Relaxed crystal structures

W3O5 (Cmcm), relaxed in r2SCAN:
{"group": "Cmcm", "cell": {"a": 2.986, "b": 10.926, "c": 11.515}, "sites": [["W", "4c", 0, 0.0505, 0.25], ["W", "8f", 0, 0.2799, 0.6234], ["O", "4c", 0, 0.8453, 0.25], ["O", "8f", 0, 0.3263, 0.0472], ["O", "8f", 0, 0.4616, 0.6359]]}

W3O5 (C2/m), relaxed in r2SCAN:
{"group": "C2/m", "cell": {"a": 14.255, "b": 2.93, "c": 9.525, "beta": 93.78}, "sites": [["W", "4i", 0.0693, 0.5, 0.1037], ["W", "4i", 0.9082, 0, 0.1374], ["W", "4i", 0.7628, 0, 0.614], ["O", "4i", 0.1435, 0, 0.2131], ["O", "4i", 0.9679, 0.5, 0.2537], ["O", "4i", 0.1688, 0.5, 0.9524], ["O", "4i", 0.8455, 0.5, 0.5475], ["O", "4i", 0.6954, 0.5, 0.7132]]}

W3O5 (Pnnm), relaxed in r2SCAN:
{"group": "Pnnm", "cell": {"a": 5.056, "b": 9.315, "c": 8.476}, "sites": [["W", "4g", 0.3185, 0.8898, 0], ["W", "8h", 0.1415, 0.1201, 0.1642], ["O", "8h", 0.8332, 0.2441, 0.1677], ["O", "4e", 0, 0, 0.3268], ["O", "4f", 0.5, 0, 0.1909], ["O", "4g", 0.353, 0.2371, 0]]}

W3O5 (Pnma), relaxed in r2SCAN:
{"group": "Pnma", "cell": {"a": 9.892, "b": 8.679, "c": 9.274}, "sites": [["W", "4c", 0.0246, 0.25, 0.88], ["W", "4c", 0.7158, 0.25, 0.1279], ["W", "8d", 0.9532, 0.4078, 0.1154], ["W", "8d", 0.7797, 0.4052, 0.8878], ["O", "4c", 0.0444, 0.25, 0.2402], ["O", "4c", 0.7003, 0.25, 0.7574], ["O", "8d", 0.8571, 0.5933, 0.0026], ["O", "8d", 0.9573, 0.4206, 0.7608], ["O", "8d", 0.7926, 0.4218, 0.25], ["O", "8d", 0.6291, 0.4095, 0.0084]]}

W3O5 (P-1), relaxed in r2SCAN:
{"group": "P-1", "cell": {"a": 5.091, "b": 6.44, "c": 6.488, "alpha": 108.63, "beta": 77.06, "gamma": 85.42}, "sites": [["W", "2i", 0.364, 0.8374, 0.8885], ["W", "2i", 0.137, 0.2487, 0.9413], ["W", "2i", 0.0401, 0.105, 0.3028], ["O", "2i", 0.5432, 0.0936, 0.792], ["O", "2i", 0.2206, 0.5626, 0.9302], ["O", "2i", 0.303, 0.7298, 0.5806], ["O", "2i", 0.2409, 0.3431, 0.2412], ["O", "2i", 0.0831, 0.1632, 0.6342]]}

W3O5 (P21), relaxed in r2SCAN:
{"group": "P2_1", "cell": {"a": 5.528, "b": 4.876, "c": 26.793, "beta": 90.9}, "sites": [["W", "2a", 0.0955, 0.99, 0.0485], ["W", "2a", 0.6516, 0.0039, 0.0433], ["W", "2a", 0.843, 0.5034, 0.1403], ["W", "2a", 0.3986, 0.4902, 0.1352], ["W", "2a", 0.5906, 0.9908, 0.2321], ["W", "2a", 0.1456, 0.0034, 0.2272], ["W", "2a", 0.3406, 0.5022, 0.3238], ["W", "2a", 0.8921, 0.4912, 0.3199], ["W", "2a", 0.104, 0.9863, 0.4164], ["W", "2a", 0.6347, -0.0042, 0.4146], ["W", "2a", 0.8736, 0.6689, 0.491], ["W", "2a", 0.3747, 0.6679, 0.4906], ["O", "2a", 0.8683, 0.2212, 0.0885], ["O", "2a", 0.8787, 0.7729, 0.0033], ["O", "2a", 0.3806, 0.1992, 0.0826], ["O", "2a", 0.3664, 0.7947, 0.0092], ["O", "2a", 0.6158, 0.2714, 0.18], ["O", "2a", 0.6259, 0.7208, 0.0951], ["O", "2a", 0.1278, 0.2933, 0.1742], ["O", "2a", 0.1136, 0.6992, 0.1011], ["O", "2a", 0.3638, 0.2243, 0.2711], ["O", "2a", 0.3731, 0.7713, 0.1871], ["O", "2a", 0.8754, 0.2029, 0.266], ["O", "2a", 0.8612, 0.7939, 0.193], ["O", "2a", 0.1156, 0.2624, 0.3613], ["O", "2a", 0.1198, 0.7231, 0.2795], ["O", "2a", 0.6216, 0.2883, 0.3567], ["O", "2a", 0.6104, 0.6997, 0.2848], ["O", "2a", 0.8688, 0.3022, 0.4516], ["O", "2a", 0.8705, 0.7639, 0.3734], ["O", "2a", 0.3742, 0.2963, 0.4508], ["O", "2a", 0.3648, 0.7879, 0.3754]]}

W3O5 (P-1), relaxed in r2SCAN:
{"group": "P-1", "cell": {"a": 7.375, "b": 5.878, "c": 9.489, "alpha": 88.6, "beta": 93.96, "gamma": 78.17}, "sites": [["W", "2i", 0.1381, 0.2108, 0.1046], ["W", "2i", 0.1361, 0.7084, 0.1044], ["W", "2i", 0.817, 0.0421, 0.1399], ["W", "2i", 0.8205, 0.5412, 0.1354], ["W", "2i", 0.5221, 0.1551, 0.6241], ["W", "2i", 0.5171, 0.6262, 0.6106], ["O", "2i", 0.2844, 0.9173, 0.2144], ["O", "2i", 0.2861, 0.4192, 0.2137], ["O", "2i", 0.9379, 0.2572, 0.2543], ["O", "2i", 0.9374, 0.7555, 0.2541], ["O", "2i", 0.334, 0.1654, 0.9532], ["O", "2i", 0.3333, 0.6654, 0.9534], ["O", "2i", 0.6991, 0.3492, 0.5463], ["O", "2i", 0.6612, 0.8588, 0.5408], ["O", "2i", 0.3799, 0.4079, 0.718], ["O", "2i", 0.3876, 0.9112, 0.7108]]}

W3O5 (P21/c), relaxed in r2SCAN:
{"group": "P2_1/n", "cell": {"a": 10.588, "b": 9.331, "c": 8.495, "beta": 105.77}, "sites": [["W", "4e", 0.7161, 0.1181, 0.9803], ["W", "4e", 0.959, 0.111, 0.9047], ["W", "4e", 0.1925, 0.1167, 0.8106], ["W", "4e", 0.9434, 0.1229, 0.2266], ["W", "4e", 0.2008, 0.1289, 0.1323], ["W", "4e", 0.4748, 0.1163, 0.0614], ["O", "4e", 0.6369, -0.0048, 0.1518], ["O", "4e", 0.6286, -0.0189, 0.7963], ["O", "4e", 0.8773, -0.0235, 0.7126], ["O", "4e", 0.121, -0.0076, 0.6281], ["O", "4e", 0.5392, 0.241, 0.9178], ["O", "4e", 0.7876, 0.2324, 0.8319], ["O", "4e", 0.0469, 0.2485, 0.7542], ["O", "4e", 0.2852, 0.2502, 0.6699], ["O", "4e", 0.5425, 0.2507, 0.5948], ["O", "4e", 0.8041, 0.2649, 0.5029]]}

W3O5 (C2/m), relaxed in r2SCAN:
{"group": "C2/m", "cell": {"a": 9.712, "b": 8.494, "c": 5.099, "beta": 95}, "sites": [["W", "4i", 0.109, 0, 0.3349], ["W", "8j", 0.8861, 0.1624, 0.1222], ["O", "8j", 0.7632, 0.1644, 0.8016], ["O", "4g", 0, 0.3256, 0], ["O", "4h", 0, 0.19, 0.5], ["O", "4i", 0.7722, 0, 0.3153]]}

W3O5 (P-3m1), relaxed in r2SCAN:
{"group": "P-3m1", "cell": {"a": 8.672, "c": 9.172}, "sites": [["W", "6i", 0.1054, 0.8946, 0.1166], ["W", "6i", 0.4376, 0.5624, 0.3814], ["W", "6i", 0.773, 0.227, 0.3782], ["O", "6g", 0.3166, 0, 0], ["O", "6h", 0.3098, 0, 0.5], ["O", "6i", 0.8847, 0.1153, 0.2518], ["O", "6i", 0.221, 0.779, 0.2573], ["O", "6i", 0.5539, 0.4461, 0.2541]]}

Mo3O5 (Pnnm), no spin, relaxed in r2SCAN:
{"group": "Pnnm", "cell": {"a": 5.06, "b": 9.34, "c": 8.444}, "sites": [["Mo", "4g", 0.3214, 0.8925, 0], ["Mo", "8h", 0.1369, 0.1215, 0.1651], ["O", "8h", 0.8343, 0.2425, 0.166], ["O", "4e", 0, 0, 0.3261], ["O", "4f", 0.5, 0, 0.1872], ["O", "4g", 0.352, 0.2328, 0]]}

Mo3O5 (Pnma), no spin, relaxed in r2SCAN:
{"group": "Pnma", "cell": {"a": 9.876, "b": 8.667, "c": 9.296}, "sites": [["Mo", "4c", 0.023, 0.25, 0.8788], ["Mo", "4c", 0.7193, 0.25, 0.1361], ["Mo", "8d", 0.9548, 0.4082, 0.1135], ["Mo", "8d", 0.7743, 0.4049, 0.8903], ["O", "4c", 0.0435, 0.25, 0.2382], ["O", "4c", 0.6998, 0.25, 0.7593], ["O", "8d", 0.8599, 0.5907, 0.0025], ["O", "8d", 0.9552, 0.4192, 0.7649], ["O", "8d", 0.7935, 0.4211, 0.2488], ["O", "8d", 0.6291, 0.4085, 0.0096]]}

W3O5 (Pnma), relaxed in r2SCAN:
{"group": "Pnma", "cell": {"a": 10.135, "b": 8.82, "c": 9.398}, "sites": [["W", "4c", 0.0185, 0.25, 0.8901], ["W", "4c", 0.7166, 0.25, 0.1097], ["W", "8d", 0.9496, 0.3925, 0.137], ["W", "8d", 0.7806, 0.3943, 0.8711], ["O", "4c", 0.0488, 0.25, 0.2563], ["O", "4c", 0.6907, 0.25, 0.7431], ["O", "8d", 0.8899, 0.574, 0.9968], ["O", "8d", 0.9552, 0.4204, 0.7686], ["O", "8d", 0.7918, 0.4223, 0.2466], ["O", "8d", 0.6419, 0.4193, 0.0025]]}

W3O5 (Pnma), relaxed in r2SCAN:
{"group": "Pnma", "cell": {"a": 10.005, "b": 8.944, "c": 9.188}, "sites": [["W", "4c", 0.0265, 0.25, 0.1132], ["W", "4c", 0.2002, 0.25, 0.6069], ["W", "8d", 0.0626, 0.6055, 0.132], ["W", "8d", 0.2083, 0.6015, 0.8777], ["O", "4c", 0.0362, 0.25, 0.7433], ["O", "4c", 0.2068, 0.25, 0.2434], ["O", "8d", 0.0332, 0.5731, 0.7657], ["O", "8d", 0.1144, 0.0705, 0.9968], ["O", "8d", 0.1315, 0.0892, 0.494], ["O", "8d", 0.2201, 0.5811, 0.2498]]}

W3O5 (Pnnm), relaxed in HSE06:
{"group": "Pnnm", "cell": {"a": 5.043, "b": 9.302, "c": 8.465}, "sites": [["W", "4g", 0.3195, 0.8905, 0], ["W", "8h", 0.1401, 0.1201, 0.1639], ["O", "8h", 0.832, 0.2434, 0.1675], ["O", "4e", 0, 0, 0.3258], ["O", "4f", 0.5, 0, 0.1895], ["O", "4g", 0.3517, 0.2358, 0]]}

W3O5 (Pnma), relaxed in HSE06:
{"group": "Pnma", "cell": {"a": 9.981, "b": 8.937, "c": 9.174}, "sites": [["W", "4c", 0.0283, 0.25, 0.1123], ["W", "4c", 0.2023, 0.25, 0.6069], ["W", "8d", 0.0612, 0.6055, 0.1321], ["W", "8d", 0.2076, 0.6017, 0.8777], ["O", "4c", 0.0384, 0.25, 0.7454], ["O", "4c", 0.2081, 0.25, 0.2443], ["O", "8d", 0.0341, 0.5729, 0.7666], ["O", "8d", 0.1145, 0.0693, 0.9973], ["O", "8d", 0.1338, 0.0892, 0.4945], ["O", "8d", 0.2185, 0.5818, 0.2496]]}
